Relaxed structures from a DFT study of B at the coincidence interface of Ru(0001) with Ti-terminated TiN(111)

They can include metastable forms and reference structures, such as a clean host or a free molecule. Learned potentials proposed many of the starting structures, and made any amorphous part.

A periodic cell (BN39Ru95Ti52), relaxed in r2SCAN with the first 42 atoms held:
187
Lattice="10.8172 0 0 -5.4086 9.368 0 5.4086 -3.1227 22.3658" pbc="T T T"
N 11.245 -1.65 18.346
N 12.058 1.209 18.323
N 4.123 1.935 18.346
N 9.988 3.342 18.346
N 8.332 -2.351 18.398
N 14.12 -0.964 18.357
N 6.186 -0.238 18.398
N 9.146 0.509 18.357
N 7.038 2.648 18.37
N 2.091 4.081 18.357
N 4.997 4.837 18.37
N 7.913 5.509 18.37
N 0.021 6.216 18.398
Ti 4.906 -1.505 19.528
Ti 7.875 -0.608 19.528
Ti 10.822 0.037 19.503
Ti 2.873 0.724 19.503
Ti 5.772 1.468 19.542
Ti 11.661 2.865 19.503
Ti 6.649 4.332 19.535
Ti 9.567 5.004 19.542
Ti 1.758 5.74 19.528
Ti 4.608 6.523 19.542
Ti 12.869 -2.195 19.551
Ti 8.705 2.208 19.551
Ti 3.782 3.613 19.551
Ru 5.323 3.512 21.736
Ru 8.022 3.593 21.736
Ru 6.603 5.89 21.736
Ru 10.685 -1.152 21.754
Ru 13.416 -1.059 21.762
Ru 3.972 1.2 21.754
Ru 6.758 1.179 21.762
Ru 9.415 1.167 21.762
Ru 12.058 1.209 21.77
Ru 2.526 3.518 21.762
Ru 10.7 3.578 21.754
Ru 3.865 5.813 21.762
Ru 9.325 6.002 21.762
Ru 8.022 -1.197 21.864
Ru 5.342 -1.083 21.864
Ru 1.175 5.907 21.864
Ru 5.281 0.386 1.538
Ru 7.979 0.415 1.538
Ru 6.643 2.745 1.525
Ru -0.079 5.085 1.538
Ru 2.616 5.109 1.537
Ru 5.303 5.103 1.526
Ru 8.015 5.085 1.527
Ru -1.454 7.407 1.535
Ru 1.243 7.434 1.508
Ru 3.939 7.458 1.534
Ru 2.594 0.381 1.588
Ru 10.688 0.424 1.598
Ru 3.956 2.741 1.555
Ru 1.27 2.759 1.591
Ru 9.362 2.761 1.553
Ru 6.642 7.435 1.552
Ru 6.647 -0.396 3.649
Ru -2.808 6.626 3.649
Ru 2.592 6.637 3.648
Ru 1.239 -0.398 3.675
Ru 3.961 -0.41 3.66
Ru 9.339 -0.389 3.652
Ru 2.61 1.949 3.686
Ru 5.309 1.942 3.659
Ru -0.106 1.964 3.681
Ru 8.005 1.961 3.656
Ru -1.452 4.302 3.655
Ru 1.26 4.305 3.665
Ru 3.957 4.295 3.656
Ru 6.657 4.292 3.653
Ru -0.097 6.634 3.651
Ru 5.296 6.632 3.655
Ru 2.61 0.366 5.796
Ru 5.318 0.369 5.83
Ru 7.999 0.393 5.799
Ru 10.706 0.375 5.802
Ru 1.249 2.706 5.825
Ru 3.974 2.706 5.831
Ru 6.671 2.72 5.829
Ru 9.364 2.724 5.831
Ru 2.607 5.046 5.828
Ru -0.098 5.061 5.833
Ru 5.311 5.051 5.826
Ru 8.006 5.057 5.831
Ru -1.458 7.389 5.828
Ru 1.251 7.405 5.827
Ru 3.947 7.375 5.787
Ru 6.65 7.385 5.809
Ru 3.965 -0.435 7.92
Ru 9.36 -0.45 7.866
Ru 12.037 -0.421 7.895
Ru 2.629 1.897 7.917
Ru 1.255 4.238 7.931
Ru 3.968 4.234 7.942
Ru 9.367 4.29 7.939
Ru -0.1 6.616 7.942
Ru 2.598 6.579 7.938
Ru 5.289 6.579 7.94
Ru 7.98 6.613 7.939
Ru 6.702 -0.401 7.962
Ru 5.345 1.909 7.951
Ru 8.043 1.943 7.96
Ru 10.721 1.883 7.965
Ru 6.668 4.257 7.969
B 10.551 -0.078 9.613
Ru 2.6 0.289 9.99
Ru 1.311 2.627 10.031
Ru 5.309 0.281 10.09
Ru 8.293 0.412 10.114
Ru 4.01 2.605 10.09
Ru 6.733 2.695 10.114
Ru 9.47 2.798 10.099
Ru 2.593 4.961 10.08
Ru 5.296 5.005 10.1
Ru -0.017 5.095 10.071
Ru 8.008 5.072 10.097
Ru -1.46 7.362 10.07
Ru 1.248 7.384 10.058
Ru 3.881 7.373 10.053
Ru 6.509 7.48 10.075
Ti 10.798 0.015 12.061
Ti 5.009 -1.387 12.336
Ti 7.88 -0.703 12.296
Ti 2.95 0.849 12.3
Ti 5.817 1.515 12.286
Ti 8.662 2.19 12.307
Ti 0.733 2.985 12.326
Ti 3.732 3.679 12.301
Ti 6.641 4.366 12.301
Ti 9.515 5.093 12.288
Ti 1.648 5.83 12.326
Ti 4.598 6.487 12.278
Ti 7.522 7.257 12.277
N 9.579 -1.159 13.409
N 12.479 -0.42 13.394
N 10.368 1.692 13.402
N 6.645 -1.885 13.506
N 4.568 0.289 13.48
N 7.451 0.974 13.481
N 2.453 2.484 13.45
N 5.384 3.178 13.47
N 8.296 3.868 13.475
N 0.386 4.63 13.491
N 3.315 5.351 13.482
N 6.262 6.053 13.452
N -1.651 6.764 13.488
Ti 11.229 -1.625 14.622
Ti 9.152 0.509 14.632
Ti 12.036 1.23 14.615
Ti 3.319 -0.925 14.66
Ti 6.223 -0.212 14.684
Ti 4.14 1.961 14.676
Ti 7.041 2.669 14.684
Ti 9.962 3.4 14.678
Ti 2.069 4.129 14.676
Ti 4.981 4.859 14.679
Ti 7.906 5.559 14.672
Ti -0.006 6.276 14.681
Ti 2.905 7.011 14.673
N 12.889 -2.133 15.9
N 4.977 -1.416 15.932
N 7.897 -0.692 15.923
N 10.807 0.026 15.877
N 2.893 0.749 15.893
N 5.803 1.468 15.923
N 8.721 2.175 15.903
N 11.635 2.904 15.896
N 3.733 3.641 15.913
N 6.647 4.352 15.917
N 9.56 5.061 15.924
N 1.662 5.8 15.932
N 4.578 6.527 15.91
Ti 12.481 -0.462 17.142
Ti 10.389 1.686 17.145
Ti 6.65 -1.905 17.195
Ti 9.564 -1.178 17.153
Ti 4.561 0.255 17.167
Ti 7.472 0.978 17.158
Ti 2.478 2.424 17.152
Ti 5.384 3.147 17.157
Ti 8.312 3.841 17.155
Ti 0.412 4.575 17.167
Ti 3.329 5.312 17.164
Ti 6.247 6.034 17.152
Ti 9.148 6.73 17.161

A periodic cell (BN39Ru96Ti52), relaxed in r2SCAN with the first 42 atoms held:
188
Lattice="10.8172 0 0 -5.4086 9.368 0 5.4086 -3.1227 22.3658" pbc="T T T"
N 11.245 -1.65 18.346
N 12.058 1.209 18.323
N 4.123 1.935 18.346
N 9.988 3.342 18.346
N 8.332 -2.351 18.398
N 14.12 -0.964 18.357
N 6.186 -0.238 18.398
N 9.146 0.509 18.357
N 7.038 2.648 18.37
N 2.091 4.081 18.357
N 4.997 4.837 18.37
N 7.913 5.509 18.37
N 0.021 6.216 18.398
Ti 4.906 -1.505 19.528
Ti 7.875 -0.608 19.528
Ti 10.822 0.037 19.503
Ti 2.873 0.724 19.503
Ti 5.772 1.468 19.542
Ti 11.661 2.865 19.503
Ti 6.649 4.332 19.535
Ti 9.567 5.004 19.542
Ti 1.758 5.74 19.528
Ti 4.608 6.523 19.542
Ti 12.869 -2.195 19.551
Ti 8.705 2.208 19.551
Ti 3.782 3.613 19.551
Ru 5.323 3.512 21.736
Ru 8.022 3.593 21.736
Ru 6.603 5.89 21.736
Ru 10.685 -1.152 21.754
Ru 13.416 -1.059 21.762
Ru 3.972 1.2 21.754
Ru 6.758 1.179 21.762
Ru 9.415 1.167 21.762
Ru 12.058 1.209 21.77
Ru 2.526 3.518 21.762
Ru 10.7 3.578 21.754
Ru 3.865 5.813 21.762
Ru 9.325 6.002 21.762
Ru 8.022 -1.197 21.864
Ru 5.342 -1.083 21.864
Ru 1.175 5.907 21.864
Ru 5.278 0.405 1.525
Ru 7.975 0.435 1.526
Ru 3.952 2.761 1.548
Ru 6.638 2.764 1.522
Ru 9.357 2.781 1.545
Ru -0.083 5.106 1.528
Ru 2.613 5.131 1.524
Ru 5.297 5.123 1.522
Ru 8.011 5.104 1.515
Ru -1.459 7.426 1.528
Ru 1.24 7.454 1.501
Ru 3.935 7.482 1.527
Ru 6.637 7.452 1.545
Ru 2.588 0.399 1.58
Ru 10.683 0.445 1.58
Ru 1.266 2.78 1.58
Ru 3.95 -0.38 3.647
Ru 6.645 -0.364 3.642
Ru 9.33 -0.352 3.645
Ru 5.302 1.973 3.639
Ru 7.997 1.989 3.635
Ru -1.455 4.339 3.641
Ru 1.25 4.346 3.647
Ru 3.947 4.335 3.639
Ru 6.65 4.331 3.633
Ru -2.816 6.668 3.639
Ru -0.105 6.669 3.641
Ru 2.588 6.682 3.639
Ru 5.284 6.676 3.637
Ru 1.23 -0.363 3.663
Ru -0.116 2.001 3.664
Ru 2.601 1.982 3.661
Ru 2.592 0.412 5.782
Ru 5.3 0.404 5.769
Ru 7.997 0.434 5.806
Ru 10.69 0.431 5.785
Ru 1.246 2.775 5.779
Ru 3.953 2.759 5.785
Ru 6.663 2.768 5.792
Ru 9.346 2.787 5.799
Ru -0.112 5.113 5.818
Ru 2.587 5.121 5.77
Ru 5.299 5.117 5.793
Ru 8.005 5.119 5.77
Ru -1.474 7.443 5.818
Ru 6.635 7.44 5.796
Ru 1.244 7.454 5.822
Ru 3.935 7.453 5.809
Ru 3.95 -0.359 7.914
Ru 12.031 -0.367 7.87
Ru 9.341 -0.347 7.913
Ru 5.318 1.892 7.874
Ru 2.6 1.96 7.858
Ru 8.025 2.003 7.913
Ru 10.705 2.016 7.874
Ru 1.266 4.334 7.91
Ru 3.896 4.342 7.871
Ru 6.715 4.367 7.891
Ru 9.336 4.359 7.935
Ru 2.598 6.645 7.947
Ru -0.119 6.674 7.932
Ru 5.277 6.672 7.908
Ru 7.966 6.666 7.934
Ru 6.651 -0.342 7.952
B 5.293 3.512 9.138
Ru 1.293 2.75 9.945
Ru 2.542 0.365 9.96
Ru 10.689 0.485 9.963
Ru 5.294 0.31 10.098
Ru 8.022 0.444 10.073
Ru 9.433 2.842 10.062
Ru -0.049 5.138 10.058
Ru 2.575 5.084 10.104
Ru 8.005 5.161 10.111
Ru 1.241 7.44 10.054
Ru -1.483 7.456 10.061
Ru 3.892 7.49 10.063
Ru 6.539 7.498 10.059
Ru 3.868 2.575 10.213
Ru 6.798 2.746 10.244
Ru 5.285 5.196 10.238
Ti 5.019 -1.426 12.336
Ti 7.887 -0.742 12.329
Ti 10.829 -0.093 12.308
Ti 2.979 0.791 12.33
Ti 5.843 1.486 12.306
Ti 8.7 2.141 12.319
Ti 0.734 2.924 12.302
Ti 3.732 3.656 12.341
Ti 6.651 4.332 12.331
Ti 9.518 5.053 12.287
Ti 1.638 5.796 12.337
Ti 4.59 6.465 12.342
Ti 7.525 7.194 12.298
N 12.516 -0.471 13.443
N 10.383 1.649 13.44
N 9.558 -1.2 13.493
N 4.584 0.256 13.493
N 7.467 0.946 13.498
N 2.462 2.442 13.456
N 5.39 3.152 13.493
N 8.309 3.829 13.48
N 0.393 4.581 13.483
N 3.304 5.327 13.516
N 6.262 6.023 13.491
N -1.643 6.729 13.492
N 1.241 7.457 13.517
Ti 12.054 1.212 14.643
Ti 11.241 -1.666 14.685
Ti 3.327 -0.955 14.672
Ti 6.222 -0.234 14.69
Ti 9.145 0.484 14.674
Ti 4.149 1.937 14.691
Ti 7.053 2.642 14.695
Ti 9.976 3.364 14.678
Ti 2.068 4.099 14.68
Ti 4.985 4.834 14.703
Ti 7.916 5.528 14.69
Ti -0.001 6.247 14.684
Ti 2.902 6.99 14.695
N 12.902 -2.157 15.919
N 4.986 -1.438 15.94
N 7.893 -0.708 15.943
N 10.814 0.009 15.907
N 2.903 0.73 15.906
N 5.808 1.451 15.933
N 8.724 2.164 15.919
N 11.639 2.888 15.905
N 3.733 3.622 15.923
N 6.652 4.333 15.928
N 9.567 5.042 15.928
N 1.657 5.778 15.943
N 4.577 6.505 15.934
Ti 6.649 -1.914 17.201
Ti 9.564 -1.187 17.172
Ti 12.486 -0.469 17.156
Ti 4.564 0.246 17.173
Ti 7.471 0.97 17.167
Ti 10.391 1.679 17.154
Ti 2.481 2.419 17.157
Ti 5.385 3.139 17.163
Ti 8.315 3.833 17.161
Ti 0.411 4.569 17.171
Ti 3.328 5.302 17.169
Ti 6.25 6.023 17.163
Ti 9.151 6.723 17.166

A slab (BN39Ru96Ti52, net moment 8.2 μB), relaxed in r2SCAN with the first 42 atoms held:
188
Lattice="10.8172 0 0 -5.4086 9.368 0 0 0 33.02" pbc="T T F"
N 9.146 0.509 12.517
N 1.241 1.209 12.483
N 4.123 1.935 12.506
N 7.038 2.648 12.53
N -0.829 3.342 12.506
N 2.091 4.081 12.517
N 4.997 4.837 12.53
N -2.904 5.509 12.53
N 5.836 7.718 12.506
N -2.106 8.404 12.517
N 0.021 6.216 12.559
N 2.923 7.017 12.559
N 0.777 9.129 12.559
Ti 0.005 0.037 13.664
Ti 2.873 0.724 13.664
Ti 5.772 1.468 13.702
Ti 8.705 2.208 13.712
Ti 0.844 2.865 13.664
Ti 3.782 3.613 13.712
Ti 6.649 4.331 13.696
Ti -1.25 5.003 13.702
Ti 1.758 5.74 13.688
Ti 4.608 6.523 13.702
Ti -3.357 7.173 13.712
Ti -0.503 7.863 13.688
Ti 2.466 8.76 13.688
Ru 1.241 1.209 15.93
Ru 3.972 1.2 15.915
Ru 6.758 1.179 15.923
Ru 9.415 1.167 15.922
Ru 2.525 3.518 15.922
Ru 5.323 3.512 15.897
Ru -0.117 3.578 15.915
Ru 8.022 3.593 15.897
Ru 3.865 5.813 15.923
Ru 6.602 5.89 15.897
Ru -1.492 6.002 15.923
Ru 5.276 8.216 15.915
Ru -2.811 8.309 15.922
Ru 1.175 5.907 16.024
Ru 2.613 8.171 16.024
Ru -0.067 8.285 16.024
Ti 10.809 0.004 6.502
Ti 2.908 0.729 6.502
Ti 5.818 1.448 6.502
Ti 8.728 2.169 6.501
Ti 0.822 2.892 6.502
Ti 3.737 3.613 6.501
Ti 6.649 4.332 6.499
Ti -1.256 5.053 6.502
Ti 1.656 5.774 6.506
Ti 4.567 6.492 6.502
Ti -3.335 7.213 6.501
Ti -0.422 7.934 6.506
Ti 2.487 8.654 6.506
N 4.569 0.247 7.622
N 7.478 0.968 7.622
N -0.425 1.689 7.616
N 2.49 2.411 7.616
N 5.4 3.132 7.618
N 8.313 3.849 7.618
N 0.41 4.572 7.621
N 3.322 5.296 7.621
N 6.236 6.013 7.618
N -1.669 6.731 7.622
N 1.241 7.454 7.625
N 4.152 8.175 7.621
N -3.75 8.894 7.616
Ti 9.142 0.491 8.828
Ti 1.241 1.209 8.82
Ti 4.154 1.928 8.829
Ti 7.062 2.649 8.828
Ti -0.838 3.372 8.829
Ti 2.078 4.093 8.828
Ti 4.987 4.816 8.828
Ti -2.917 5.53 8.828
Ti -0.003 6.252 8.836
Ti 2.905 6.977 8.836
Ti 5.816 7.695 8.829
Ti -2.088 8.41 8.828
Ti 0.822 9.133 8.836
N 10.809 0.006 10.068
N 2.907 0.728 10.068
N 5.812 1.45 10.08
N 8.722 2.166 10.074
N 0.824 2.892 10.068
N 3.738 3.619 10.074
N 6.649 4.332 10.078
N -1.254 5.047 10.08
N 1.66 5.777 10.089
N 4.572 6.498 10.08
N -3.329 7.209 10.074
N -0.421 7.93 10.089
N 2.484 8.656 10.089
Ti 4.563 0.242 11.334
Ti 7.467 0.97 11.333
Ti -0.428 1.68 11.322
Ti 2.484 2.419 11.323
Ti 5.387 3.137 11.324
Ti 8.314 3.835 11.324
Ti 0.416 4.57 11.334
Ti 3.329 5.304 11.332
Ti 6.246 6.022 11.324
Ti -1.666 6.72 11.332
Ti 4.15 8.183 11.334
Ti -3.742 8.895 11.322
Ti 1.241 7.454 11.361
Ru -0.113 2.002 18.043
Ru 2.602 1.983 18.044
Ru 6.647 4.332 18.037
Ru -4.181 9.01 18.043
Ru 5.325 1.984 18.056
Ru 8.019 2.009 18.056
Ru 1.228 4.333 18.073
Ru 3.949 4.306 18.054
Ru -1.475 4.361 18.054
Ru 2.588 6.647 18.111
Ru -2.842 6.683 18.062
Ru -0.136 6.691 18.112
Ru 5.276 6.653 18.063
Ru -1.461 9.024 18.074
Ru 1.264 9.026 18.108
Ru 3.949 9.007 18.074
Ru 1.238 1.209 20.154
Ru 3.949 1.215 20.167
Ru 6.659 1.222 20.175
Ru 9.356 1.212 20.166
Ru 2.592 3.543 20.165
Ru 5.303 3.546 20.171
Ru -0.122 3.551 20.166
Ru 7.998 3.557 20.171
Ru -1.483 5.898 20.181
Ru 1.231 5.889 20.194
Ru 3.949 5.877 20.18
Ru 6.642 5.889 20.166
Ru -2.823 8.237 20.172
Ru -0.115 8.244 20.196
Ru 2.601 8.231 20.196
Ru 5.297 8.227 20.174
Ru -0.112 1.993 22.321
Ru 2.586 1.989 22.321
Ru 5.295 1.99 22.335
Ru 8.001 1.993 22.334
Ru -1.466 4.333 22.319
Ru 1.236 4.327 22.323
Ru 3.94 4.328 22.318
Ru 6.645 4.334 22.33
Ru -2.825 6.678 22.342
Ru -0.118 6.675 22.334
Ru 2.591 6.673 22.335
Ru 5.293 6.674 22.341
Ru -4.173 9.02 22.314
Ru -1.47 9.019 22.332
Ru 1.238 9.019 22.334
Ru 3.945 9.018 22.332
Ru 1.237 1.215 24.471
Ru 3.94 1.211 24.463
Ru 6.645 1.214 24.468
Ru 9.351 1.21 24.463
Ru -0.112 3.548 24.47
Ru 2.584 3.548 24.469
Ru 5.289 3.553 24.467
Ru 8.001 3.552 24.468
Ru -1.467 5.889 24.467
Ru 1.236 5.892 24.465
Ru 3.94 5.888 24.468
Ru 6.645 5.893 24.465
Ru -2.822 8.241 24.469
Ru -0.119 8.235 24.473
Ru 2.593 8.234 24.473
Ru 5.297 8.24 24.47
Ru -0.117 1.99 26.513
Ru 2.591 1.992 26.513
Ru 5.295 1.996 26.518
Ru 7.997 1.996 26.518
Ru -1.436 4.313 26.512
Ru 1.237 4.334 26.512
Ru 3.909 4.314 26.512
Ru -0.119 6.675 26.516
Ru 2.592 6.671 26.516
Ru -1.469 9.016 26.517
Ru 1.239 9.017 26.507
Ru 3.945 9.013 26.516
Ru -4.171 9.053 26.512
Ru 6.645 4.226 26.57
Ru -2.728 6.728 26.57
Ru 5.203 6.727 26.572
B 6.647 5.893 27.692

A slab (BN39Ru96Ti52, net moment 6.1 μB), relaxed in r2SCAN with the first 42 atoms held:
188
Lattice="10.8172 0 0 -5.4086 9.368 0 0 0 33.02" pbc="T T F"
N 9.146 0.509 12.517
N 1.241 1.209 12.483
N 4.123 1.935 12.506
N 7.038 2.648 12.53
N -0.829 3.342 12.506
N 2.091 4.081 12.517
N 4.997 4.837 12.53
N -2.904 5.509 12.53
N 5.836 7.718 12.506
N -2.106 8.404 12.517
N 0.021 6.216 12.559
N 2.923 7.017 12.559
N 0.777 9.129 12.559
Ti 0.005 0.037 13.664
Ti 2.873 0.724 13.664
Ti 5.772 1.468 13.702
Ti 8.705 2.208 13.712
Ti 0.844 2.865 13.664
Ti 3.782 3.613 13.712
Ti 6.649 4.331 13.696
Ti -1.25 5.003 13.702
Ti 1.758 5.74 13.688
Ti 4.608 6.523 13.702
Ti -3.357 7.173 13.712
Ti -0.503 7.863 13.688
Ti 2.466 8.76 13.688
Ru 1.241 1.209 15.93
Ru 3.972 1.2 15.915
Ru 6.758 1.179 15.923
Ru 9.415 1.167 15.922
Ru 2.525 3.518 15.922
Ru 5.323 3.512 15.897
Ru -0.117 3.578 15.915
Ru 8.022 3.593 15.897
Ru 3.865 5.813 15.923
Ru 6.602 5.89 15.897
Ru -1.492 6.002 15.923
Ru 5.276 8.216 15.915
Ru -2.811 8.309 15.922
Ru 1.175 5.907 16.024
Ru 2.613 8.171 16.024
Ru -0.067 8.285 16.024
B 0.825 9.133 5.148
Ti 10.808 0.01 6.503
Ti 2.923 0.727 6.489
Ti 5.831 1.399 6.466
Ti 8.717 2.156 6.487
Ti 0.822 2.892 6.498
Ti 3.733 3.609 6.502
Ti 6.648 4.32 6.5
Ti -1.251 5.051 6.503
Ti 1.649 5.79 6.492
Ti 4.559 6.498 6.503
Ti -3.325 7.217 6.502
Ti -0.385 7.97 6.47
Ti 2.438 8.668 6.471
N 4.572 0.247 7.637
N 7.477 0.965 7.638
N -0.426 1.691 7.609
N 2.488 2.409 7.609
N 5.392 3.147 7.612
N 8.315 3.843 7.609
N 0.412 4.572 7.613
N 3.316 5.297 7.613
N 6.236 6.013 7.61
N -1.678 6.717 7.616
N 1.24 7.457 7.641
N 4.169 8.174 7.615
N -3.746 8.898 7.608
Ti 9.151 0.484 8.826
Ti 1.244 1.207 8.817
Ti 4.155 1.94 8.829
Ti 7.053 2.656 8.827
Ti -0.841 3.37 8.825
Ti 2.078 4.096 8.824
Ti 4.982 4.825 8.826
Ti -2.923 5.52 8.826
Ti -0.015 6.247 8.835
Ti 2.914 6.981 8.835
Ti 5.827 7.694 8.827
Ti -2.09 8.399 8.827
Ti 0.822 9.132 8.874
N 10.811 0.007 10.066
N 2.91 0.727 10.063
N 5.811 1.453 10.082
N 8.72 2.163 10.069
N 0.824 2.892 10.065
N 3.736 3.621 10.072
N 6.647 4.331 10.077
N -1.254 5.044 10.079
N 1.658 5.78 10.084
N 4.573 6.5 10.079
N -3.328 7.207 10.073
N -0.424 7.927 10.09
N 2.487 8.655 10.09
Ti 4.562 0.243 11.333
Ti 7.469 0.971 11.332
Ti -0.429 1.682 11.322
Ti 2.483 2.418 11.322
Ti 5.388 3.135 11.319
Ti 8.317 3.835 11.324
Ti 0.418 4.569 11.334
Ti 3.328 5.302 11.332
Ti 6.246 6.021 11.324
Ti -1.664 6.722 11.328
Ti 4.148 8.183 11.329
Ti -3.743 8.897 11.323
Ti 1.241 7.452 11.36
Ru -0.113 2.003 18.044
Ru 2.601 1.983 18.045
Ru 6.647 4.332 18.031
Ru -4.181 9.01 18.045
Ru 5.324 1.984 18.056
Ru 8.02 2.008 18.056
Ru 1.228 4.332 18.074
Ru 3.948 4.305 18.057
Ru -1.475 4.361 18.056
Ru 2.587 6.647 18.111
Ru -2.844 6.682 18.056
Ru -0.136 6.691 18.111
Ru 5.275 6.652 18.057
Ru -1.461 9.025 18.073
Ru 1.264 9.026 18.11
Ru 3.949 9.007 18.073
Ru 1.239 1.209 20.157
Ru 3.947 1.216 20.169
Ru 6.659 1.222 20.176
Ru 9.358 1.213 20.168
Ru 2.592 3.543 20.168
Ru 5.301 3.547 20.167
Ru -0.122 3.551 20.169
Ru 7.999 3.557 20.167
Ru -1.484 5.896 20.176
Ru 1.231 5.887 20.196
Ru 3.949 5.875 20.175
Ru 6.641 5.889 20.166
Ru -2.825 8.238 20.168
Ru -0.115 8.245 20.196
Ru 2.6 8.231 20.196
Ru 5.299 8.227 20.169
Ru -0.113 1.991 22.329
Ru 2.588 1.988 22.329
Ru 5.294 1.99 22.333
Ru 8.002 1.992 22.333
Ru -1.468 4.334 22.333
Ru 1.236 4.329 22.33
Ru 3.94 4.328 22.333
Ru 6.645 4.332 22.321
Ru -2.824 6.677 22.333
Ru -0.118 6.674 22.333
Ru 2.59 6.672 22.333
Ru 5.292 6.674 22.333
Ru -4.174 9.019 22.329
Ru -1.471 9.019 22.33
Ru 1.238 9.019 22.333
Ru 3.945 9.018 22.33
Ru 1.236 1.209 24.47
Ru 3.94 1.21 24.47
Ru 6.645 1.211 24.467
Ru 9.35 1.209 24.469
Ru -0.117 3.55 24.47
Ru 2.588 3.551 24.469
Ru 5.294 3.552 24.468
Ru 7.996 3.552 24.468
Ru -1.47 5.893 24.467
Ru 1.236 5.892 24.472
Ru 3.942 5.892 24.467
Ru 6.645 5.892 24.467
Ru -2.82 8.237 24.469
Ru -0.117 8.236 24.472
Ru 2.589 8.236 24.472
Ru 5.294 8.236 24.47
Ru -0.117 1.99 26.514
Ru 2.59 1.992 26.514
Ru 5.295 1.993 26.515
Ru 7.998 1.991 26.515
Ru -1.47 4.331 26.515
Ru 1.236 4.333 26.513
Ru 3.943 4.332 26.515
Ru 6.646 4.333 26.514
Ru -2.82 6.673 26.515
Ru -0.116 6.676 26.513
Ru 2.588 6.672 26.513
Ru 5.296 6.672 26.515
Ru -4.17 9.015 26.514
Ru -1.467 9.017 26.513
Ru 1.24 9.016 26.513
Ru 3.942 9.016 26.513
